Relaxed surfaces of Ba5Sb3Au (P63/mcm)

Miller indices refer to the conventional cell with roughly a = 10.1 Å, c = 7.8 Å. A slab's termination, or an adsorbate's site, needn't be the most stable one. Unless it was free, the lattice is the bulk crystal's, which may come from another functional.

A (0001) slab (8 Au, 40 Ba and 24 Sb atoms), relaxed in r2SCAN with the first 30 atoms held:
72
Lattice="10.1509 0 0 0 17.5818 0 0 0 31.7489" pbc="T T F"
Sb 3.96 0 13.881
Ba 7.493 0 13.881
Ba 1.329 2.302 13.881
Sb 8.171 3.429 13.881
Sb 3.095 5.362 13.881
Ba 6.404 6.489 13.881
Ba 2.418 8.791 13.881
Sb 9.035 8.791 13.881
Ba 6.404 11.093 13.881
Sb 3.095 12.22 13.881
Sb 8.171 14.152 13.881
Ba 1.329 15.28 13.881
Au 0 0 15.874
Ba 5.075 2.93 15.874
Ba 0 5.861 15.874
Au 5.075 8.791 15.874
Ba 0 11.721 15.874
Ba 5.075 14.652 15.874
Ba 2.658 0 17.868
Sb 6.191 0 17.868
Ba 8.822 2.302 17.868
Sb 1.98 3.429 17.868
Sb 7.055 5.362 17.868
Ba 3.747 6.489 17.868
Sb 1.116 8.791 17.868
Ba 7.733 8.791 17.868
Ba 3.747 11.093 17.868
Sb 7.055 12.22 17.868
Sb 1.98 14.152 17.868
Ba 8.822 15.28 17.868
Au 5.05 8.775 7.974
Ba 5.126 2.93 8.099
Ba 10.092 11.731 8.091
Sb 6.271 0.216 9.936
Sb 2.166 3.291 9.866
Ba 3.632 6.595 9.899
Ba 7.644 8.657 9.909
Sb 1.031 8.997 9.877
Ba 3.858 11.096 9.875
Sb 1.792 14.074 9.88
Sb 6.882 5.237 9.952
Sb 7.226 12.143 9.966
Ba 8.898 2.471 10.223
Ba 8.679 15.246 10.217
Ba 2.817 17.462 10.192
Ba 0.016 5.96 11.619
Ba 5.039 14.546 11.64
Au 0.032 0 11.929
Au 5.051 8.792 11.933
Ba 5.049 2.983 11.982
Ba 0.024 11.669 11.963
Au 0.024 -0.001 19.816
Ba 0.027 5.808 19.767
Au 5.043 8.791 19.82
Ba 5.052 14.704 19.786
Ba 5.06 2.831 20.13
Ba 0.036 11.826 20.109
Ba 6.329 6.32 21.526
Ba 6.547 11.127 21.532
Ba 2.258 8.91 21.556
Ba 7.582 0.134 21.84
Sb 8.345 3.554 21.797
Sb 8.956 8.575 21.813
Sb 8 14.229 21.783
Ba 1.444 2.196 21.85
Sb 2.909 5.5 21.883
Sb 3.284 12.299 21.869
Ba 1.218 15.276 21.874
Sb 4.045 17.376 21.872
Ba 10.1 5.861 23.65
Ba 5.135 14.642 23.657
Au 0.025 0.016 23.775

A (0001) slab (4 Au, 20 Ba and 12 Sb atoms), relaxed in r2SCAN with the first 18 atoms held:
36
Lattice="10.1509 0 0 -5.0754 8.7909 0 0 0 29.7553" pbc="T T F"
Au 0 0 11.887
Ba 5.075 2.93 11.887
Ba 0 5.861 11.887
Sb 3.96 0 13.881
Ba 7.493 0 13.881
Ba 1.329 2.302 13.881
Sb -1.98 3.429 13.881
Sb 3.095 5.362 13.881
Ba -3.747 6.489 13.881
Au 0 0 15.874
Ba 5.075 2.93 15.874
Ba 0 5.861 15.874
Ba 2.658 0 17.868
Sb 6.191 0 17.868
Ba -1.329 2.302 17.868
Sb 1.98 3.429 17.868
Sb -3.095 5.362 17.868
Ba 3.747 6.489 17.868
Ba 5.075 2.93 7.794
Ba 0 5.861 7.794
Au 0 0 7.91
Sb 5.983 0 9.463
Sb 2.084 3.61 9.463
Sb -2.991 5.181 9.463
Ba 2.518 0 9.934
Ba -1.259 2.181 9.934
Ba 3.816 6.61 9.934
Au 0 0 19.909
Ba 5.075 2.93 19.973
Ba 0 5.861 19.973
Sb 3.764 0 21.368
Sb -1.882 3.259 21.368
Sb 3.194 5.531 21.368
Ba 7.262 0 21.643
Ba 1.444 2.501 21.643
Ba -3.631 6.289 21.643

A (10-11) slab (8 Au, 40 Ba and 24 Sb atoms), relaxed in r2SCAN with the first 30 atoms held:
72
Lattice="12.9086 0 0 4.9263 18.6667 0 0 0 27.6128" pbc="T T F"
Sb 13.489 2.402 11.681
Sb 9.498 11.735 11.681
Ba 7.389 8.68 11.838
Ba 16.307 18.013 11.838
Ba 7.203 0.19 12.33
Sb 4.601 6.274 12.33
Ba 3.212 9.523 12.33
Sb 13.518 15.608 12.33
Ba 13.844 5.92 12.822
Ba 9.853 15.253 12.822
Sb 10.178 6.506 12.979
Sb 6.187 15.839 12.979
Ba 10.711 3.135 13.737
Ba 6.72 12.468 13.737
Au 7.389 3.16 13.806
Au 3.398 12.493 13.806
Ba 4.068 3.185 13.876
Ba 12.985 12.518 13.876
Sb 13.518 9.147 14.634
Sb 9.527 18.481 14.634
Ba 0.935 0.4 14.791
Ba 9.853 9.733 14.791
Sb 10.178 0.046 15.283
Ba 7.576 6.13 15.283
Sb 6.187 9.379 15.283
Ba 16.494 15.464 15.283
Ba 3.398 6.973 15.775
Ba 12.316 16.307 15.775
Sb 1.29 3.918 15.932
Sb 10.207 13.251 15.932
Au 3.013 1.375 8.237
Ba 12.598 1.166 8.427
Ba 8.24 10.57 8.512
Sb 8.07 7.275 8.769
Sb 16.957 16.552 8.755
Ba 4.525 8.043 8.93
Ba 13.494 17.509 8.857
Sb 14.045 7.156 9.529
Sb 10.095 16.445 9.502
Ba 6.95 14.743 9.639
Ba 10.948 5.338 9.657
Ba 2.823 4.158 9.772
Ba 11.817 13.606 9.855
Sb 9.512 1.904 10.142
Sb 5.394 11.217 10.145
Au 5.196 1.975 10.357
Au 14.077 11.446 10.691
Ba 7.266 4.517 10.813
Ba 16.234 13.944 10.875
Ba 7.821 18.509 11.094
Ba 11.807 9.118 11.186
Ba 11.889 6.536 16.427
Ba 7.893 15.81 16.519
Ba 7.462 1.709 16.738
Ba 3.522 11.136 16.8
Au 9.619 4.208 16.922
Au 5.592 13.678 17.256
Sb 5.393 4.436 17.468
Sb 14.184 13.75 17.47
Ba 11.879 2.047 17.758
Ba 7.964 11.495 17.84
Ba 3.838 0.91 17.974
Ba 12.748 10.315 17.955
Sb 9.652 8.497 18.084
Sb 5.619 17.875 18.111
Ba 6.263 7.611 18.682
Sb 2.718 8.378 18.844
Ba 15.128 16.811 18.755
Sb 11.666 17.767 18.858
Ba 2.548 5.083 19.101
Ba 11.098 14.487 19.186
Au 7.775 14.279 19.376

A (30-34) slab (14 Au, 70 Ba and 42 Sb atoms), relaxed in r2SCAN with the first 50 atoms held:
126
Lattice="10.1509 0 0 0 42.5301 0 0 0 26.3971" pbc="T T F"
Sb 8.171 10.685 11.27
Sb 1.98 31.95 11.27
Au 0 6.728 11.55
Ba 0 13.817 11.55
Sb 1.116 17.361 11.55
Ba 7.733 17.361 11.55
Ba 0 20.905 11.55
Au 0 27.994 11.55
Ba 0 35.082 11.55
Ba 2.418 38.626 11.55
Sb 9.035 38.626 11.55
Ba 0 42.17 11.55
Sb 1.98 2.772 11.831
Sb 8.171 24.037 11.831
Ba 1.329 9.753 11.904
Ba 8.822 31.018 11.904
Ba 3.747 15.458 12.845
Ba 6.404 36.723 12.845
Sb 7.055 1.174 12.918
Sb 3.095 22.439 12.918
Ba 5.075 4.306 13.199
Sb 3.96 7.85 13.199
Ba 7.493 7.85 13.199
Ba 5.075 11.394 13.199
Au 5.075 18.482 13.199
Ba 5.075 25.571 13.199
Ba 2.658 29.115 13.199
Sb 6.191 29.115 13.199
Ba 5.075 32.659 13.199
Au 5.075 39.747 13.199
Sb 7.055 14.526 13.479
Sb 3.095 35.791 13.479
Ba 3.747 0.242 13.552
Ba 6.404 21.507 13.552
Ba 1.329 5.947 14.493
Ba 8.822 27.212 14.493
Sb 1.98 12.928 14.566
Sb 8.171 34.193 14.566
Ba 0 1.883 14.847
Au 0 8.971 14.847
Ba 0 16.06 14.847
Ba 2.418 19.604 14.847
Sb 9.035 19.604 14.847
Ba 0 23.148 14.847
Au 0 30.236 14.847
Ba 0 37.325 14.847
Sb 1.116 40.869 14.847
Ba 7.733 40.869 14.847
Sb 8.171 5.014 15.128
Sb 1.98 26.28 15.128
Ba 0.497 11.631 8.206
Ba 9.569 18.509 8.247
Ba 9.654 32.896 8.206
Ba 0.582 39.774 8.247
Ba 1.288 1.703 8.387
Au 0.069 4.663 8.418
Sb 9.231 14.962 8.357
Ba 8.863 22.968 8.387
Au 10.082 25.928 8.418
Sb 0.919 36.227 8.357
Sb 8.53 0.087 8.52
Sb 1.769 8.567 8.516
Sb 1.621 21.352 8.52
Sb 8.382 29.832 8.516
Ba 2.399 15.496 8.737
Ba 7.752 36.762 8.737
Ba 8.768 7.537 8.801
Ba 1.383 28.802 8.801
Au 5.29 16.578 9.643
Au 4.861 37.843 9.643
Ba 5.682 1.895 9.651
Ba 4.468 23.16 9.651
Ba 6.491 13.49 9.848
Sb 7.033 20.339 9.75
Ba 3.66 34.755 9.848
Sb 3.118 41.604 9.75
Ba 4.84 9.032 9.851
Ba 5.311 30.297 9.851
Sb 6.186 5.541 10.014
Sb 3.965 26.806 10.014
Ba 2.716 5.694 10.06
Ba 7.435 26.959 10.06
Sb 3.172 12.526 10.257
Sb 6.979 33.791 10.257
Ba 3.73 19.396 10.392
Ba 6.421 40.661 10.392
Ba 8.871 3.797 11.307
Ba 1.28 25.062 11.307
Ba 8.871 11.903 15.09
Ba 1.28 33.168 15.09
Ba 6.421 17.569 16.005
Ba 3.73 38.834 16.005
Sb 3.172 3.174 16.14
Sb 6.979 24.439 16.14
Ba 2.716 10.006 16.337
Ba 7.435 31.271 16.337
Sb 6.186 10.159 16.384
Sb 3.965 31.424 16.384
Ba 6.491 2.21 16.549
Ba 4.84 6.668 16.546
Ba 3.66 23.475 16.549
Ba 5.311 27.933 16.546
Sb 3.118 16.626 16.647
Sb 7.033 37.891 16.647
Ba 5.682 13.805 16.746
Ba 4.468 35.07 16.746
Au 4.861 20.387 16.754
Au 5.29 41.652 16.754
Ba 8.768 8.163 17.596
Ba 1.383 29.428 17.596
Ba 2.399 0.203 17.66
Ba 7.752 21.468 17.66
Sb 1.769 7.133 17.881
Sb 8.53 15.613 17.877
Sb 8.382 28.398 17.881
Sb 1.621 36.878 17.877
Sb 9.231 0.738 18.04
Au 0.069 11.037 17.979
Ba 1.288 13.997 18.01
Sb 0.919 22.003 18.04
Au 10.082 32.302 17.979
Ba 8.863 35.262 18.01
Ba 0.497 4.069 18.192
Ba 0.582 18.456 18.15
Ba 9.654 25.334 18.192
Ba 9.569 39.721 18.15

A (10-12) slab (6 Au, 30 Ba and 18 Sb atoms), relaxed in r2SCAN with the first 18 atoms held:
54
Lattice="10.1509 0 0 0 19.3058 0 0 0 26.0883" pbc="T T F"
Ba 5.075 7.61 11.531
Ba 0 17.262 11.531
Ba 8.822 2.021 11.877
Ba 6.404 11.674 11.877
Sb 1.98 0.994 12.343
Sb 3.095 10.647 12.343
Au 0 4.941 12.742
Au 5.075 14.594 12.742
Sb 8.171 8.888 13.141
Sb 7.055 18.54 13.141
Ba 1.329 7.86 13.606
Ba 3.747 17.513 13.606
Ba 5.075 2.272 13.952
Ba 0 11.925 13.952
Sb 3.96 5.764 14.557
Ba 7.493 5.764 14.557
Sb 1.116 15.417 14.557
Ba 7.733 15.417 14.557
Ba 4.801 5.966 7.938
Ba 0.274 15.618 7.938
Sb 6.736 8.654 8.679
Sb 8.491 18.307 8.679
Ba 1.329 0.529 8.776
Ba 3.747 10.182 8.776
Au 0.246 3.466 9.185
Au 4.829 13.119 9.185
Sb 2.025 7.307 9.557
Sb 3.051 16.96 9.557
Ba 8.829 6.153 9.964
Ba 6.398 15.806 9.964
Ba 5.543 0.369 10.088
Ba 9.684 10.022 10.088
Sb 6.051 3.956 10.527
Sb 9.175 13.609 10.527
Ba 2.679 4.224 11.219
Ba 2.396 13.877 11.219
Ba 5.065 9.416 15.299
Ba 0.01 19.069 15.299
Ba 1.321 3.511 15.419
Ba 3.755 13.164 15.419
Sb 8.098 2.587 15.716
Sb 7.128 12.24 15.716
Au 0.028 6.373 16.436
Au 5.048 16.026 16.436
Sb 3.295 0.929 16.736
Sb 1.781 10.582 16.736
Ba 8.701 9.288 16.912
Ba 6.525 18.941 16.912
Ba 5.54 3.948 17.584
Ba 9.686 13.601 17.584
Sb 6.17 7.226 17.794
Ba 2.808 7.479 17.778
Sb 9.056 16.879 17.794
Ba 2.267 17.132 17.778
